Relaxed point defects in NdTaO4 (P2/c)

Each is one defect in a periodic cell, named by the atoms that it adds and removes. Nearby atoms may have rearranged, and its site needn't be the most stable one. Unless it was free, the lattice is the bulk crystal's, which may come from another functional.

One O vacancy (Nd16O63Ta16), relaxed in r2SCAN:
95
Lattice="0 -11.2163 0 10.4997 5.6081 -0.0028 -11.7686 -11.2163 10.8023" pbc="T T T"
O 9.04 -2.47 0.048
O 9.045 3.146 0.045
O 3.793 -8.069 0.053
O 3.792 -2.459 0.051
O 1.266 -6.145 0.607
O 6.525 -6.137 0.598
O 1.269 -0.529 0.61
O 6.51 -0.525 0.593
Ta 7.713 -7.366 1.346
Nd -0.165 -4.288 1.341
Nd 5.084 -4.284 1.344
Ta 7.694 -1.758 1.337
Nd -0.164 -9.899 1.365
Ta 2.468 -7.365 1.36
Ta 2.466 -1.754 1.351
Nd 5.076 1.326 1.352
O -1.605 -11.746 2.103
O -1.618 -6.128 2.077
O 3.639 -6.111 2.093
O 3.633 -0.514 2.11
O 6.38 -8.066 2.646
O 1.13 -2.453 2.65
O 6.369 -2.452 2.645
O -1.785 -8.757 2.746
O 1.129 -8.066 2.665
O -1.776 -3.156 2.749
O 3.477 -3.143 2.75
O 3.484 -8.713 2.758
O 0.951 -5.077 3.295
O 6.205 -5.081 3.291
O 6.194 0.528 3.301
O 0.878 -10.642 3.378
Ta -3.104 -9.469 4.049
Nd -0.498 -6.923 4.011
Nd 4.767 -6.925 4.037
Ta -3.112 -3.854 4.049
Ta 2.143 -3.855 4.045
Nd -0.486 -12.542 4.055
Ta 2.14 -9.447 4.075
Nd 4.762 -1.316 4.054
O -1.933 -10.704 4.807
O 3.296 -10.697 4.836
O -1.93 -5.089 4.797
O 3.326 -5.086 4.794
O -4.449 -14.367 5.348
O -4.428 -8.757 5.347
O 3.135 -8.075 5.425
O 0.814 -3.17 5.355
O -2.096 -13.687 5.451
O -2.064 -8.083 5.453
O 3.158 -2.464 5.452
O 0.631 -11.761 6.016
O -4.605 -11.743 5.993
O 0.607 -6.222 5.982
O -4.603 -6.142 6.004
Ta -3.426 -12.974 6.748
Nd -6.046 -9.901 6.746
Nd -0.787 -9.913 6.745
Ta -3.412 -7.376 6.747
Ta 1.833 -7.392 6.745
Nd -0.802 -4.307 6.745
Nd -6.046 -15.517 6.759
Ta 1.828 -12.984 6.758
O -7.49 -17.362 7.512
O -7.463 -11.755 7.475
O -2.23 -11.753 7.499
O -2.232 -6.144 7.501
O -4.75 -13.679 8.048
O -4.749 -8.072 8.047
O 0.481 -8.115 8.011
O -2.404 -14.383 8.148
O 0.493 -13.695 8.054
O -2.405 -8.771 8.144
O -7.654 -14.364 8.159
O -7.657 -8.769 8.157
O -4.925 -16.305 8.705
O -4.925 -10.697 8.694
O 0.322 -10.71 8.703
O 0.336 -5.107 8.687
Ta -8.994 -15.083 9.446
Nd -6.368 -12.539 9.444
Ta -3.741 -9.468 9.446
Nd -1.111 -6.94 9.446
Nd -6.362 -18.154 9.454
Ta -3.732 -15.079 9.452
Nd -1.115 -12.549 9.454
Ta -8.996 -9.472 9.453
O -7.804 -16.303 10.198
O -2.55 -16.31 10.203
O -7.807 -10.698 10.204
O -2.554 -10.697 10.194
O -10.323 -14.368 10.739
O -5.075 -14.365 10.744
O -5.072 -8.764 10.747
O -10.321 -19.988 10.756

Zr in place of one Nd atom (Nd11O48Ta12Zr, charge -1), relaxed in r2SCAN:
72
Lattice="5.8843 -5.6081 -5.4012 5.8843 5.6081 -5.4012 3.981 0 10.7982" pbc="T T T"
O 10.286 -0.511 -8.75
Ta 8.729 1.759 -6.793
Nd 11.252 -1.351 -6.731
O 9.859 0.509 -5.993
O 7.208 -3.2 -5.469
O 7.346 2.51 -5.477
O 9.608 -2.505 -5.359
O 7.168 -0.537 -4.808
O 12.411 -0.543 -4.791
Nd 5.747 1.302 -4.062
Ta 8.316 -1.82 -4.014
Nd 11.022 1.298 -4.047
Ta 8.356 3.809 -4.047
Zr 6.037 -4.365 -3.899
O 4.304 -0.529 -3.289
O 9.526 -0.524 -3.324
O 4.177 -3.258 -2.759
O 6.874 -2.444 -2.794
O 9.377 2.464 -2.652
O 7.018 3.132 -2.737
O 9.483 -3.01 -2.567
O 4.124 2.446 -2.648
O 6.85 0.513 -2.095
O 12.201 0.505 -2.075
O 6.583 -5.097 -2.032
Ta 8.014 -3.903 -1.488
Nd 10.654 -1.301 -1.352
Ta 2.739 1.756 -1.357
Nd 5.416 -1.323 -1.33
Ta 8.026 1.755 -1.342
O 3.938 0.517 -0.611
O 9.237 0.537 -0.599
O 14.642 0.663 -0.408
O 6.7 -3.141 -0.097
O 3.815 -2.481 0.031
O 9.06 -2.48 0.038
O 6.696 2.441 -0.034
O 11.965 2.428 -0.041
O 9.057 3.151 0.054
O 6.53 -0.515 0.599
O 11.813 -0.509 0.616
O 1.281 -0.449 0.714
Ta 7.718 -1.782 1.321
Ta 13.021 -1.729 1.354
Nd 5.031 1.322 1.365
Nd 10.363 1.322 1.356
Ta 7.738 3.856 1.365
O 3.66 -0.542 2.089
O 8.915 -0.539 2.078
O 8.91 5.1 2.136
O 6.403 -2.479 2.642
O 8.759 -3.181 2.733
O 11.665 -2.442 2.66
O 8.764 2.474 2.749
O 6.409 3.153 2.659
O 11.682 3.169 2.668
O 6.207 0.534 3.297
O 11.483 0.535 3.294
Nd 4.804 -1.343 4.037
Nd 10.042 -1.315 4.037
Ta 7.403 1.772 4.039
Ta 7.497 -3.863 4.106
Nd 10.056 4.33 4.082
O 3.313 0.467 4.722
O 8.608 0.555 4.791
O 8.363 -2.32 5.336
O 6.096 2.464 5.363
O 8.438 3.179 5.427
O 5.894 -0.53 5.989
Ta 7.111 -1.755 6.725
Nd 4.432 1.317 6.681
O 5.554 0.519 8.662

Zr in place of one Nd atom (Nd11O48Ta12Zr, atomic moments summing to 0.8 μB), loosely relaxed in r2SCAN:
72
Lattice="5.8843 -5.6081 -5.4012 5.8843 5.6081 -5.4012 3.981 0 10.7982" pbc="T T T"
O 10.248 -0.457 -8.793
Nd 11.267 -1.299 -6.779
Ta 8.707 1.761 -6.773
O 9.877 0.524 -5.991
O 7.33 2.493 -5.458
O 7.264 -3.283 -5.356
O 9.603 -2.431 -5.386
O 7.152 -0.533 -4.819
O 12.415 -0.514 -4.829
Zr 5.725 -4.33 -4.052
Nd 5.722 1.328 -4.053
Ta 8.316 3.866 -4.061
Ta 8.317 -1.766 -4.037
Nd 10.977 1.308 -4.032
O 4.298 -0.533 -3.289
O 9.522 -0.538 -3.281
O 6.948 -2.484 -2.785
O 4.185 -3.282 -2.748
O 9.339 -3.155 -2.652
O 9.353 2.472 -2.669
O 7.008 3.153 -2.743
O 4.116 2.494 -2.649
O 6.72 -5.036 -2.215
O 6.854 0.516 -2.113
O 12.165 0.49 -2.086
Ta 7.978 -3.876 -1.396
Nd 5.408 -1.327 -1.353
Ta 8.027 1.76 -1.353
Nd 10.656 -1.326 -1.339
Ta 2.741 1.761 -1.334
O 3.971 0.535 -0.619
O 9.235 0.537 -0.603
O 14.593 0.575 -0.493
O 6.681 -3.163 -0.066
O 6.688 2.459 -0.056
O 11.975 2.451 -0.058
O 9.034 -2.482 0.035
O 3.788 -2.441 0.024
O 9.05 3.155 0.051
O 6.521 -0.53 0.601
O 11.778 -0.518 0.608
O 1.2 -0.46 0.685
Ta 7.715 -1.768 1.346
Nd 5.072 1.319 1.341
Ta 7.715 3.865 1.346
Ta 12.996 -1.741 1.352
Nd 10.355 1.32 1.352
O 3.65 -0.52 2.084
O 8.909 -0.53 2.09
O 8.9 5.094 2.119
O 6.378 3.153 2.639
O 6.394 -2.484 2.655
O 11.64 -2.443 2.666
O 8.742 2.462 2.748
O 11.709 3.174 2.674
O 8.748 -3.161 2.757
O 6.194 0.537 3.294
O 11.458 0.535 3.311
Nd 4.776 -1.325 4.029
Nd 10.021 -1.327 4.044
Ta 7.402 1.761 4.043
Ta 7.451 -3.875 4.086
Nd 10.046 4.308 4.068
O 3.265 0.49 4.775
O 8.574 0.516 4.804
O 6.076 2.471 5.36
O 8.42 3.156 5.433
O 8.478 -2.482 5.474
O 5.909 -0.538 5.973
Ta 7.113 -1.767 6.729
Nd 4.452 1.309 6.724
O 5.549 0.523 8.684
